Relaxed point defects in Ag2HgSnTeSe3 (P1)

Each is one defect in a periodic cell, named by the atoms that it adds and removes. Nearby atoms may have rearranged, and its site needn't be the most stable one. Unless it was free, the lattice is the bulk crystal's, which may come from another functional.

Ag in place of one Sn atom (Ag13Hg6Se18Sn5Te6, charge -3), loosely relaxed in r2SCAN+rVV10:
48
Lattice="-3.0594 -9.4413 -5.8814 3.0312 -9.5021 5.9901 -12.0947 -0.0201 -0.0428" pbc="T T T"
Se -4.453 -10.951 -4.529
Se -10.625 -10.9 -4.535
Te -13.582 -7.496 -4.454
Te -7.698 -7.621 -4.273
Hg -12.676 -9.645 -3.157
Hg -6.339 -9.722 -3.117
Ag -3.399 -6.336 -2.742
Ag -3.5 -12.474 -2.611
Ag -9.785 -12.379 -2.611
Ag -9.527 -6.113 -2.438
Se -10.539 -8.314 -1.616
Se -1.533 -4.811 -1.562
Se -4.532 -14.575 -1.531
Se -4.634 -8.181 -1.396
Se -10.283 -14.478 -1.256
Se -7.673 -11.181 -1.345
Se -1.566 -11.242 -1.283
Se -7.519 -4.783 -1.285
Ag -11.768 -6.355 -0.385
Ag -5.698 -12.676 -0.148
Ag -11.656 -12.636 -0.093
Sn -2.773 -3.182 -0.05
Sn -2.904 -15.767 0.045
Sn -2.912 -9.459 0.012
Sn -8.985 -3.065 -0.033
Sn -8.938 -9.407 0.052
Ag -5.662 -6.266 0.07
Ag -8.425 -15.892 0.156
Se -1.404 -7.821 1.265
Se -1.434 -14.196 1.439
Se -7.174 -14.155 1.532
Se -7.543 -7.792 1.452
Te -10.732 -4.601 1.479
Te -4.681 -10.838 1.614
Te -10.708 -10.774 1.72
Te -4.54 -4.384 1.736
Hg -9.142 -12.891 2.472
Hg -3.264 -12.852 2.82
Hg -3.408 -6.681 2.765
Hg -9.026 -6.058 3.1
Ag -6.567 -9.245 3.383
Ag -0.544 -9.175 3.357
Se -1.384 -11.412 4.427
Se -7.626 -11.34 4.472
Se -4.438 -8.249 4.475
Se 1.512 -7.924 4.486
Ag -2.574 -9.531 5.771
Ag -8.71 -9.37 5.82

Ag in place of one Sn atom (Ag13Hg6Se18Sn5Te6, charge -2, atomic moments summing to 0.7 μB), loosely relaxed in r2SCAN+rVV10:
48
Lattice="-3.0594 -9.4413 -5.8814 3.0312 -9.5021 5.9901 -12.0947 -0.0201 -0.0428" pbc="T T T"
Se -4.505 -10.973 -4.509
Se -10.602 -10.907 -4.521
Te -13.615 -7.486 -4.435
Te -7.72 -7.573 -4.255
Hg -12.623 -9.64 -3.198
Hg -6.354 -9.661 -3.119
Ag -3.4 -6.179 -2.716
Ag -3.457 -12.465 -2.626
Ag -9.656 -12.34 -2.594
Ag -9.536 -6.05 -2.409
Se -10.513 -8.311 -1.642
Se -4.519 -14.549 -1.521
Se -4.522 -8.161 -1.511
Se -1.522 -4.8 -1.463
Se -10.39 -14.463 -1.393
Se -7.595 -11.182 -1.333
Se -1.55 -11.191 -1.313
Se -7.499 -4.78 -1.312
Ag -11.692 -6.388 -0.358
Ag -11.678 -12.641 -0.143
Ag -11.803 -18.888 0.047
Ag -8.611 -15.813 0.001
Ag -5.78 -12.794 -0.048
Sn -8.947 -9.451 0.022
Sn -2.888 -9.437 0.014
Ag -5.643 -6.333 -0.02
Sn -2.853 -3.184 -0.012
Sn -8.946 -3.085 -0.025
Sn -2.903 -15.763 0.054
Se -1.445 -7.781 1.309
Se -1.416 -14.162 1.408
Se -7.524 -7.82 1.373
Se -7.335 -14.216 1.542
Te -10.726 -4.58 1.477
Te -4.656 -10.885 1.572
Te -10.71 -10.809 1.682
Te -4.603 -4.475 1.724
Hg -9.141 -12.841 2.673
Hg -3.17 -12.791 2.893
Hg -3.393 -6.694 2.905
Hg -9.068 -6.214 3.002
Ag -6.495 -9.342 3.206
Ag -0.444 -9.163 3.291
Se -7.582 -11.302 4.498
Se -1.388 -11.326 4.456
Se -4.529 -8.288 4.536
Se 1.533 -7.951 4.543
Ag -2.62 -9.509 5.833

Hg in place of one Se atom (Ag12Hg7Se17Sn6Te6, charge +2), relaxed in r2SCAN+rVV10:
48
Lattice="-3.0594 -9.4413 -5.8814 3.0312 -9.5021 5.9901 -12.0947 -0.0201 -0.0428" pbc="T T T"
Se -10.363 -11.077 -4.58
Se -4.459 -10.905 -4.572
Te -13.779 -7.688 -4.279
Te -7.7 -7.673 -4.289
Hg -11.871 -9.39 -3.372
Hg -6.175 -9.565 -3.028
Ag -3.769 -12.63 -2.843
Ag -9.546 -6.154 -2.713
Ag -3.456 -6.064 -2.573
Ag -9.445 -12.46 -2.544
Hg -1.401 -11.404 -1.624
Se -10.593 -14.538 -1.536
Se -7.556 -11.138 -1.357
Se -10.633 -8.086 -1.371
Se -4.52 -8.119 -1.4
Se -4.589 -14.444 -1.296
Se -7.654 -4.928 -1.35
Se -1.494 -4.811 -1.336
Sn -9.002 -15.798 0.028
Sn -8.945 -9.488 -0.006
Sn -2.871 -9.471 0.023
Ag -5.769 -6.282 -0.019
Sn -8.926 -3.118 -0.049
Sn -2.874 -3.112 -0.01
Sn -2.89 -15.783 0.095
Ag -11.627 -12.828 0.099
Ag -5.83 -12.61 0.106
Ag -11.848 -6.226 0.071
Se -7.568 -14.198 1.416
Se -7.471 -7.899 1.379
Se -1.454 -7.829 1.412
Se -1.453 -14.148 1.452
Te -10.798 -10.764 1.627
Te -4.615 -10.792 1.734
Te -4.58 -4.507 1.67
Te -10.571 -4.437 1.78
Hg -9.417 -12.861 2.74
Hg -9.287 -6.659 2.811
Hg -3.333 -12.923 2.909
Hg -3.218 -6.524 2.912
Ag -6.477 -9.334 3.329
Ag -0.556 -9.219 3.417
Se -7.521 -11.432 4.359
Se -1.452 -11.429 4.384
Se -4.552 -8.064 4.595
Se 1.48 -8.073 4.614
Ag -8.63 -9.564 5.773
Ag -2.579 -9.55 5.774

Hg in place of one Se atom (Ag12Hg7Se17Sn6Te6, charge -2), loosely relaxed in r2SCAN+rVV10:
48
Lattice="-3.0594 -9.4413 -5.8814 3.0312 -9.5021 5.9901 -12.0947 -0.0201 -0.0428" pbc="T T T"
Se -4.638 -10.846 -4.588
Te -13.793 -7.625 -4.61
Se -10.569 -10.899 -4.45
Te -7.891 -7.391 -4.431
Hg -6.41 -9.402 -3.255
Hg -12.29 -9.308 -3.112
Ag -3.377 -12.308 -2.818
Ag -3.346 -6.158 -2.784
Hg -11.366 -5.36 -2.758
Ag -9.785 -12.406 -2.466
Ag -8.872 -6.452 -1.99
Se -4.551 -14.444 -1.727
Se -7.667 -11.033 -1.532
Se -4.616 -8.028 -1.493
Se -1.806 -4.501 -1.481
Se -10.748 -14.523 -1.426
Se -1.496 -11.033 -1.438
Se -7.337 -4.568 -1.255
Se -10.605 -8.184 -1.19
Ag -5.452 -12.294 -0.666
Sn -2.99 -15.646 -0.108
Ag -11.807 -12.506 -0.079
Sn -2.889 -9.347 -0.11
Ag -0.116 -6.122 -0.084
Sn -8.964 -2.984 -0.028
Sn -3.16 -2.999 -0.001
Sn -8.747 -15.463 0.056
Ag -5.689 -6.293 0.145
Sn -9.046 -9.678 0.184
Se -1.477 -14.163 1.335
Se -7.551 -7.962 1.385
Se -1.357 -7.914 1.386
Hg -6.95 -13.112 1.52
Te -4.648 -10.736 1.482
Te -10.67 -4.535 1.504
Te -10.19 -11.492 1.899
Te -4.69 -4.407 1.86
Hg -3.325 -6.7 2.644
Hg -3.095 -12.634 2.766
Ag -0.016 -9.738 2.784
Hg -9.271 -6.534 2.817
Ag -6.733 -9.453 3.376
Se -7.717 -11.557 4.399
Se -4.798 -8.012 4.373
Se -1.618 -11.043 4.487
Se 1.301 -8.037 4.464
Ag -8.842 -9.55 5.626
Ag -3.04 -9.306 5.828

Hg in place of one Se atom (Ag12Hg7Se17Sn6Te6, charge +1, atomic moments summing to 0.7 μB), relaxed in r2SCAN+rVV10:
48
Lattice="-3.0594 -9.4413 -5.8814 3.0312 -9.5021 5.9901 -12.0947 -0.0201 -0.0428" pbc="T T T"
Se -10.349 -11.118 -4.674
Se -4.464 -10.901 -4.524
Te -7.716 -7.699 -4.301
Te -13.755 -7.661 -4.22
Hg -11.871 -9.459 -3.438
Hg -6.134 -9.504 -2.96
Ag -3.659 -12.603 -2.807
Ag -9.571 -6.174 -2.683
Ag -3.542 -6.055 -2.559
Ag -9.546 -12.406 -2.523
Hg -1.137 -11.497 -1.727
Se -10.55 -14.575 -1.527
Se -7.583 -11.135 -1.366
Se -10.633 -8.154 -1.413
Se -7.64 -4.923 -1.396
Se -4.592 -14.411 -1.297
Se -4.523 -8.095 -1.331
Se -1.546 -4.822 -1.345
Sn -2.765 -9.559 -0.051
Sn -8.959 -3.162 -0.086
Sn -8.945 -9.49 0.011
Ag -11.899 -6.317 -0.023
Ag -5.774 -6.24 0.012
Sn -2.871 -3.105 0.022
Sn -8.967 -15.812 0.063
Sn -2.924 -15.76 0.107
Ag -11.552 -12.866 0.129
Ag -5.806 -12.549 0.101
Se -7.548 -14.184 1.437
Se -7.486 -7.893 1.392
Se -1.478 -7.822 1.444
Se -1.471 -14.136 1.45
Te -10.8 -10.761 1.65
Te -4.635 -10.711 1.737
Te -10.629 -4.545 1.658
Te -4.605 -4.455 1.712
Hg -9.425 -12.871 2.754
Hg -9.307 -6.648 2.837
Hg -3.391 -12.857 2.851
Hg -3.222 -6.504 2.877
Ag -6.535 -9.308 3.386
Ag -0.559 -9.201 3.436
Se -1.419 -11.452 4.362
Se -7.586 -11.419 4.407
Se -4.55 -8.058 4.589
Se 1.473 -8.054 4.652
Ag -2.551 -9.549 5.712
Ag -8.638 -9.518 5.828

Hg in place of one Se atom (Ag12Hg7Se17Sn6Te6, charge -1, atomic moments summing to 0.7 μB), relaxed in r2SCAN+rVV10:
48
Lattice="-3.0594 -9.4413 -5.8814 3.0312 -9.5021 5.9901 -12.0947 -0.0201 -0.0428" pbc="T T T"
Se -4.52 -10.89 -4.593
Te -13.684 -7.525 -4.49
Te -7.827 -7.537 -4.485
Se -10.581 -10.914 -4.446
Hg -6.283 -9.459 -3.254
Hg -12.325 -9.396 -3.071
Ag -3.492 -6.166 -2.801
Ag -3.462 -12.377 -2.694
Hg -11.228 -5.018 -2.584
Ag -9.734 -12.416 -2.482
Ag -8.865 -6.423 -2.219
Se -4.609 -14.488 -1.649
Se -10.743 -14.524 -1.462
Se -7.67 -11.004 -1.536
Se -4.601 -8.085 -1.467
Se -1.812 -4.642 -1.488
Se -1.509 -11.107 -1.4
Se -10.606 -8.127 -1.277
Se -7.355 -4.627 -1.225
Ag -5.504 -12.373 -0.525
Sn -2.961 -15.677 -0.083
Ag -11.722 -12.511 -0.072
Sn -2.934 -9.459 -0.068
Ag -0.071 -6.169 -0.054
Sn -8.751 -15.5 -0.048
Sn -8.962 -3.004 -0.017
Sn -3.045 -3.026 -0.021
Sn -9.038 -9.561 0.126
Ag -5.655 -6.287 0.128
Hg -7.646 -12.994 1.116
Se -1.487 -14.132 1.323
Se -1.39 -7.978 1.362
Se -7.516 -7.91 1.376
Te -10.715 -4.507 1.523
Te -4.746 -10.79 1.569
Te -4.646 -4.366 1.82
Te -10.234 -11.312 1.884
Hg -3.313 -6.657 2.558
Hg -9.297 -6.518 2.74
Hg -3.191 -12.725 2.776
Ag -0.097 -9.593 2.991
Ag -6.721 -9.322 3.437
Se -7.654 -11.477 4.403
Se -4.684 -8.013 4.362
Se -1.577 -11.167 4.457
Se 1.423 -8.023 4.51
Ag -8.682 -9.466 5.708
Ag -2.992 -9.443 5.78

Hg in place of one Te atom (Ag12Hg7Se18Sn6Te5, charge +2), loosely relaxed in r2SCAN+rVV10:
48
Lattice="-3.0594 -9.4413 -5.8814 3.0312 -9.5021 5.9901 -12.0947 -0.0201 -0.0428" pbc="T T T"
Se -10.56 -10.881 -4.712
Se -4.542 -11.098 -4.367
Te -7.644 -7.578 -4.264
Hg -13.92 -7.884 -4.224
Hg -6.363 -9.658 -3.082
Ag -9.428 -12.202 -2.768
Hg -11.991 -9.916 -2.798
Ag -9.437 -5.976 -2.659
Ag -3.403 -6.062 -2.596
Ag -3.427 -12.525 -2.49
Se -4.388 -8.179 -1.623
Se -10.398 -14.356 -1.538
Se -10.549 -8.039 -1.535
Se -4.508 -14.561 -1.421
Se -7.54 -4.777 -1.362
Se -1.449 -4.79 -1.448
Se -7.568 -11.162 -1.283
Se -1.601 -11.135 -1.278
Ag -5.63 -6.375 -0.181
Ag -11.792 -12.675 -0.117
Sn -9.014 -3.116 -0.086
Ag -0.078 -0.276 -0.117
Ag -5.735 -12.756 -0.016
Sn -8.969 -9.423 -0.015
Ag -11.891 -6.368 -0.029
Sn -2.874 -3.173 -0.045
Sn -9.064 -15.793 0.108
Sn -2.811 -15.775 0.081
Sn -2.899 -9.389 0.095
Se -7.427 -7.825 1.243
Se -7.533 -14.188 1.39
Se -1.33 -14.173 1.441
Se -1.472 -7.824 1.516
Te -10.75 -10.784 1.593
Te -10.689 -4.522 1.613
Te -4.668 -4.516 1.594
Te -4.62 -10.901 1.653
Hg -9.209 -12.692 2.794
Hg -9.013 -6.36 2.758
Hg -3.094 -12.813 2.919
Hg -3.331 -6.51 2.899
Ag -6.359 -9.241 3.139
Ag -0.242 -9.186 3.406
Se -7.512 -11.223 4.39
Se -1.388 -11.279 4.455
Se -4.606 -8.033 4.641
Se 1.724 -7.891 4.573
Ag -2.57 -9.411 5.798

Hg in place of one Te atom (Ag12Hg7Se18Sn6Te5, charge -2), loosely relaxed in r2SCAN+rVV10:
48
Lattice="-3.0594 -9.4413 -5.8814 3.0312 -9.5021 5.9901 -12.0947 -0.0201 -0.0428" pbc="T T T"
Se -4.4 -11.185 -4.49
Se -10.613 -10.837 -4.531
Hg -2.985 -7.915 -4.345
Te -7.566 -7.624 -4.206
Hg -12.503 -8.771 -3.362
Hg -6.248 -9.798 -3.173
Ag -9.687 -12.202 -2.576
Ag -9.566 -6.081 -2.507
Ag -3.275 -12.469 -2.372
Ag -3.714 -6.035 -2.355
Se -10.437 -8.317 -1.575
Se -1.396 -10.976 -1.45
Se -1.487 -4.906 -1.509
Se -4.47 -14.535 -1.433
Se -10.315 -14.4 -1.394
Se -7.528 -4.807 -1.381
Se -7.527 -11.203 -1.321
Se -4.608 -8.24 -1.349
Ag -11.667 -12.49 -0.261
Ag -11.614 -6.4 -0.272
Ag -5.618 -12.639 -0.047
Sn -2.787 -9.465 0.015
Ag -5.697 -6.276 -0.008
Sn -2.828 -3.264 -0.049
Sn -8.859 -3.059 -0.02
Ag -5.626 -0.066 -0.032
Sn -2.815 -15.796 0.058
Sn -8.763 -9.38 0.072
Sn -9.109 -16.045 0.463
Se -1.424 -7.758 1.35
Se -7.323 -14.257 1.378
Se -1.291 -14.201 1.416
Se -7.319 -7.83 1.543
Te -10.675 -4.526 1.501
Te -10.586 -10.81 1.663
Te -4.528 -10.813 1.692
Te -4.635 -4.408 1.705
Hg -9.142 -12.922 2.638
Hg -3.102 -12.856 2.842
Hg -3.348 -6.569 2.844
Hg -8.939 -6.17 2.88
Ag -0.463 -9.285 3.229
Ag -6.263 -9.247 3.467
Se -7.424 -11.381 4.336
Se 1.513 -7.893 4.328
Se -1.371 -11.356 4.485
Se -4.391 -8 4.727
Ag -9.145 -9.81 5.433

Hg in place of one Te atom (Ag12Hg7Se18Sn6Te5, charge +1, atomic moments summing to 0.7 μB), loosely relaxed in r2SCAN+rVV10:
48
Lattice="-3.0594 -9.4413 -5.8814 3.0312 -9.5021 5.9901 -12.0947 -0.0201 -0.0428" pbc="T T T"
Se -10.57 -10.85 -4.695
Se -4.537 -11.086 -4.399
Te -7.666 -7.605 -4.278
Hg -14.011 -8.051 -4.119
Hg -6.336 -9.652 -3.078
Ag -9.427 -12.157 -2.785
Hg -12.145 -9.886 -2.845
Ag -9.438 -5.971 -2.665
Ag -3.412 -12.499 -2.525
Ag -3.446 -6.07 -2.546
Se -10.338 -14.322 -1.573
Se -10.521 -8.09 -1.599
Se -4.444 -8.179 -1.542
Se -1.453 -4.79 -1.483
Se -4.482 -14.553 -1.433
Se -7.527 -4.766 -1.373
Se -7.564 -11.141 -1.275
Se -1.605 -11.187 -1.199
Ag -11.72 -12.698 -0.127
Ag -5.696 -12.713 -0.063
Ag -11.859 -6.388 -0.142
Ag -5.684 -6.36 -0.138
Sn -8.985 -3.113 -0.061
Sn -8.981 -9.423 0.005
Sn -2.864 -3.188 -0.046
Sn -2.829 -15.765 0.104
Sn -2.902 -9.399 0.12
Sn -9.15 -15.822 0.203
Se -7.467 -14.195 1.349
Se -7.45 -7.852 1.319
Se -1.308 -14.201 1.453
Se -1.443 -7.811 1.487
Te -10.742 -10.799 1.62
Te -10.714 -4.532 1.562
Te -4.651 -4.5 1.605
Te -4.642 -10.872 1.672
Hg -9.141 -12.737 2.725
Hg -8.996 -6.274 2.806
Hg -3.091 -12.8 2.878
Hg -3.312 -6.508 2.901
Ag -6.356 -9.226 3.241
Ag -0.255 -9.174 3.401
Se -7.496 -11.26 4.394
Se -1.375 -11.292 4.446
Se 1.704 -7.863 4.573
Se -4.582 -7.979 4.653
Ag -9.122 -9.776 5.735
Ag -2.597 -9.417 5.734

Hg in place of one Te atom (Ag12Hg7Se18Sn6Te5, charge -1, atomic moments summing to 0.7 μB), loosely relaxed in r2SCAN+rVV10:
48
Lattice="-3.0594 -9.4413 -5.8814 3.0312 -9.5021 5.9901 -12.0947 -0.0201 -0.0428" pbc="T T T"
Se -4.44 -11.179 -4.454
Se -10.569 -10.925 -4.495
Hg -2.984 -7.969 -4.235
Te -7.601 -7.575 -4.193
Hg -12.423 -8.978 -3.665
Hg -6.278 -9.757 -3.184
Ag -9.728 -12.295 -2.462
Ag -9.579 -6.055 -2.46
Ag -3.19 -12.39 -2.387
Ag -3.752 -5.979 -2.35
Se -10.498 -8.29 -1.604
Se -4.414 -14.47 -1.468
Se -1.324 -10.837 -1.53
Se -1.513 -4.896 -1.466
Se -4.619 -8.21 -1.35
Se -7.517 -4.78 -1.403
Se -10.348 -14.549 -1.313
Se -7.566 -11.185 -1.335
Ag -11.717 -12.56 -0.298
Ag -11.618 -6.382 -0.254
Ag -5.652 -12.641 -0.077
Sn -8.861 -9.415 0.032
Sn -2.775 -9.414 -0.001
Ag -5.71 -6.248 -0.031
Sn -2.871 -3.259 -0.008
Sn -8.882 -3.081 -0.042
Ag -5.606 -0.049 -0.009
Sn -2.831 -15.774 0.06
Sn -8.97 -16.068 0.492
Se -7.332 -14.208 1.429
Se -1.285 -14.195 1.399
Se -1.404 -7.755 1.382
Se -7.385 -7.863 1.45
Te -10.649 -4.528 1.52
Te -10.639 -10.842 1.632
Te -4.504 -10.825 1.641
Te -4.682 -4.433 1.741
Hg -9.176 -12.893 2.719
Hg -3.059 -12.821 2.841
Hg -3.273 -6.517 2.868
Hg -8.979 -6.259 2.868
Ag -0.418 -9.268 3.258
Ag -6.217 -9.219 3.359
Se -7.394 -11.331 4.324
Se 1.538 -7.922 4.416
Se -1.38 -11.336 4.508
Se -4.364 -8.006 4.694
Ag -9.122 -9.84 5.494

Hg in place of one Ag atom (Ag11Hg7Se18Sn6Te6, charge +1), loosely relaxed in r2SCAN+rVV10:
48
Lattice="-3.0594 -9.4413 -5.8814 3.0312 -9.5021 5.9901 -12.0947 -0.0201 -0.0428" pbc="T T T"
Se -10.48 -10.964 -4.561
Se -4.473 -11.011 -4.487
Te -13.687 -7.608 -4.256
Te -7.688 -7.584 -4.264
Hg -12.291 -9.718 -3.101
Hg -6.325 -9.651 -3.125
Ag -9.583 -6.069 -2.569
Ag -9.606 -12.388 -2.546
Ag -3.552 -12.416 -2.475
Ag -3.555 -6.056 -2.541
Se -4.515 -14.573 -1.471
Se -10.564 -14.538 -1.49
Se -10.531 -8.215 -1.521
Se -4.499 -8.214 -1.514
Se -7.574 -11.196 -1.362
Se -1.503 -4.852 -1.387
Se -7.575 -4.839 -1.397
Se -1.541 -11.176 -1.331
Ag -11.666 -6.311 -0.166
Ag -5.621 -6.285 -0.168
Ag -11.685 -12.62 -0.14
Ag -5.628 -12.637 -0.134
Sn -8.881 -15.748 0.012
Sn -8.894 -9.477 0.001
Sn -2.854 -9.439 0.026
Sn -8.888 -3.151 0.007
Sn -2.865 -3.15 -0.03
Sn -2.862 -15.757 0.085
Se -7.411 -7.864 1.331
Se -7.449 -14.157 1.414
Se -1.379 -14.159 1.419
Se -1.381 -7.841 1.38
Te -10.706 -10.773 1.647
Te -10.707 -4.466 1.631
Te -4.648 -4.459 1.645
Te -4.631 -10.803 1.653
Hg -9.365 -12.88 2.721
Hg -9.231 -6.522 2.668
Hg -3.253 -6.548 2.717
Hg -3.239 -12.867 2.792
Ag -6.473 -9.269 3.32
Ag -0.503 -9.276 3.377
Se -7.508 -11.394 4.413
Se -1.475 -11.396 4.448
Se 1.513 -8.004 4.514
Se -4.51 -8.042 4.551
Hg -8.662 -9.486 5.818
Ag -2.576 -9.476 5.81

Hg in place of one Sn atom (Ag12Hg7Se18Sn5Te6, charge -2), loosely relaxed in r2SCAN+rVV10:
48
Lattice="-3.0594 -9.4413 -5.8814 3.0312 -9.5021 5.9901 -12.0947 -0.0201 -0.0428" pbc="T T T"
Se -10.535 -10.917 -4.562
Se -4.471 -10.973 -4.53
Te -13.765 -7.575 -4.331
Te -7.716 -7.599 -4.272
Hg -12.505 -9.66 -3.23
Hg -6.329 -9.677 -3.144
Ag -3.526 -12.424 -2.565
Ag -9.663 -12.339 -2.58
Ag -3.522 -6.174 -2.566
Ag -9.554 -6.055 -2.456
Se -10.515 -8.298 -1.604
Se -4.52 -14.566 -1.513
Se -1.523 -4.827 -1.462
Se -10.474 -14.452 -1.417
Se -4.61 -8.205 -1.412
Se -7.599 -11.171 -1.338
Se -1.545 -11.194 -1.33
Se -7.514 -4.814 -1.336
Ag -11.655 -6.332 -0.347
Ag -5.644 -12.663 -0.131
Ag -11.702 -12.617 -0.114
Sn -8.926 -9.444 0.036
Sn -2.864 -9.447 -0.002
Ag -5.642 -6.267 -0.005
Sn -2.834 -3.186 -0.005
Sn -8.909 -3.093 -0.035
Hg -8.699 -15.858 0.124
Sn -2.897 -15.763 0.066
Se -1.388 -7.814 1.29
Se -1.418 -14.186 1.448
Se -7.498 -7.825 1.412
Se -7.278 -14.137 1.498
Te -10.746 -4.509 1.503
Te -4.648 -10.809 1.625
Te -10.696 -10.788 1.7
Te -4.569 -4.445 1.742
Hg -9.18 -12.88 2.653
Hg -3.244 -12.835 2.812
Hg -3.331 -6.683 2.782
Hg -9.137 -6.276 2.932
Ag -6.536 -9.295 3.325
Ag -0.504 -9.194 3.346
Se -1.389 -11.408 4.421
Se -7.554 -11.369 4.458
Se -4.462 -8.214 4.493
Se 1.51 -7.969 4.533
Ag -8.718 -9.456 5.8
Ag -2.529 -9.513 5.756

Sn in place of one Se atom (Ag12Hg6Se17Sn7Te6, charge -2), relaxed in r2SCAN+rVV10:
48
Lattice="-3.0594 -9.4413 -5.8814 3.0312 -9.5021 5.9901 -12.0947 -0.0201 -0.0428" pbc="T T T"
Ag -14.961 -9.347 -5.85
Se -10.675 -10.882 -4.574
Se -4.506 -11.042 -4.465
Te -7.574 -7.745 -4.295
Te -2.251 -7.65 -3.698
Hg -12.651 -9.733 -3.208
Ag -9.476 -6.15 -2.773
Ag -9.822 -12.446 -2.711
Hg -6.077 -9.717 -2.641
Ag -3.383 -12.418 -2.535
Ag -4.011 -5.362 -2.328
Se -10.559 -8.247 -1.69
Sn -4.334 -7.973 -1.676
Se -10.301 -14.675 -1.487
Se -4.506 -14.513 -1.498
Se -1.515 -4.787 -1.5
Se -7.782 -11.293 -1.383
Se -7.667 -4.754 -1.407
Se -1.405 -11.312 -1.221
Ag -11.762 -6.395 -0.301
Ag -11.394 -12.73 -0.202
Ag -5.657 -12.559 -0.173
Ag -5.692 -6.121 -0.168
Sn -8.971 -9.438 -0.077
Sn -9.058 -3.026 -0.112
Sn -2.909 -15.817 0.013
Sn -2.712 -9.472 0.023
Sn -2.807 -3.197 0.043
Sn -8.908 -16.15 0.344
Se -1.385 -14.108 1.199
Se -7.381 -7.857 1.195
Se -7.358 -14.157 1.299
Se -1.198 -7.937 1.444
Te -10.718 -4.57 1.494
Te -10.667 -10.812 1.648
Te -4.53 -10.833 1.626
Te -4.587 -4.47 1.747
Hg -9.088 -12.835 2.696
Hg -3.127 -6.619 2.68
Hg -3.178 -12.908 2.798
Hg -9.036 -6.363 2.764
Ag -6.375 -9.231 3.185
Ag -0.421 -9.363 3.512
Se -4.407 -8.064 4.435
Se -1.465 -11.47 4.532
Se -7.628 -11.134 4.457
Se 1.588 -7.949 4.47
Ag -2.655 -9.51 5.782

Sn in place of one Te atom (Ag12Hg6Se18Sn7Te5, charge -2), relaxed in r2SCAN+rVV10:
48
Lattice="-3.0594 -9.4413 -5.8814 3.0312 -9.5021 5.9901 -12.0947 -0.0201 -0.0428" pbc="T T T"
Se -10.429 -11.106 -4.622
Se -4.393 -10.972 -4.563
Te -7.701 -7.616 -4.283
Sn -14.137 -7.517 -4.206
Hg -12.4 -9.505 -3.706
Hg -6.275 -9.701 -3.211
Ag -9.479 -12.36 -2.553
Ag -9.681 -6.117 -2.625
Ag -3.425 -12.361 -2.547
Ag -3.686 -6.113 -2.435
Se -10.658 -8.328 -1.699
Se -4.498 -14.462 -1.467
Se -1.562 -4.854 -1.453
Se -10.501 -14.404 -1.4
Se -1.434 -11.128 -1.398
Se -4.568 -8.306 -1.395
Se -7.586 -4.956 -1.43
Se -7.531 -11.107 -1.341
Ag -11.665 -6.356 -0.344
Ag -5.612 -12.551 -0.076
Ag -5.655 -6.327 -0.091
Sn -8.889 -3.226 -0.058
Ag -11.749 -12.559 -0.026
Sn -2.783 -9.529 0.014
Sn -8.922 -9.33 -0.041
Sn -2.831 -3.133 -0.023
Sn -2.893 -15.723 0.083
Sn -9.04 -15.901 0.22
Se -7.395 -14.172 1.301
Se -1.342 -7.85 1.33
Se -1.489 -14.126 1.514
Se -7.44 -7.811 1.454
Te -10.715 -4.582 1.534
Te -10.599 -10.741 1.71
Te -4.636 -10.705 1.71
Te -4.59 -4.501 1.651
Hg -9.286 -12.964 2.64
Hg -3.19 -6.595 2.779
Hg -3.336 -12.785 2.897
Hg -9.164 -6.392 2.946
Ag -0.378 -9.17 3.398
Ag -6.597 -9.222 3.488
Se -7.456 -11.511 4.345
Se -1.395 -11.363 4.396
Se -4.508 -7.998 4.559
Se 1.584 -7.981 4.672
Ag -2.625 -9.503 5.77
Ag -8.386 -9.598 5.893

Sn in place of one Te atom (Ag12Hg6Se18Sn7Te5, charge -1, atomic moments summing to 0.6 μB), loosely relaxed in r2SCAN+rVV10:
48
Lattice="-3.0594 -9.4413 -5.8814 3.0312 -9.5021 5.9901 -12.0947 -0.0201 -0.0428" pbc="T T T"
Se -10.494 -11.031 -4.623
Se -4.433 -11.044 -4.51
Te -7.695 -7.615 -4.283
Sn -14.288 -7.494 -4.325
Hg -12.575 -9.534 -3.75
Hg -6.303 -9.705 -3.191
Ag -9.459 -12.316 -2.639
Ag -9.67 -6.125 -2.553
Ag -3.388 -12.408 -2.489
Ag -3.661 -6.018 -2.394
Se -10.604 -8.363 -1.687
Se -4.47 -8.297 -1.477
Se -4.49 -14.497 -1.436
Se -10.442 -14.379 -1.447
Se -1.419 -11.099 -1.412
Se -7.558 -4.945 -1.417
Se -1.493 -4.856 -1.449
Se -7.52 -11.147 -1.322
Ag -11.6 -6.413 -0.308
Ag -11.782 -12.608 -0.067
Ag -5.624 -6.393 -0.133
Sn -8.882 -3.224 -0.051
Sn -2.84 -3.159 -0.054
Ag -5.584 -12.58 -0.039
Sn -2.751 -9.501 0.027
Sn -8.936 -9.407 -0.038
Sn -2.862 -15.727 0.112
Sn -9.046 -15.85 0.245
Se -7.396 -14.18 1.376
Se -7.45 -7.867 1.398
Se -1.352 -7.822 1.382
Se -1.49 -14.089 1.523
Te -10.702 -4.588 1.532
Te -4.599 -4.517 1.599
Te -10.668 -10.753 1.684
Te -4.642 -10.676 1.705
Hg -9.278 -12.896 2.662
Hg -3.221 -6.576 2.813
Hg -3.367 -12.772 2.888
Hg -9.094 -6.367 2.905
Ag -0.353 -9.152 3.419
Ag -6.584 -9.166 3.526
Se -7.41 -11.48 4.326
Se -1.385 -11.35 4.393
Se -4.526 -7.975 4.609
Se 1.642 -7.953 4.667
Ag -8.567 -9.69 5.828
Ag -2.615 -9.512 5.787
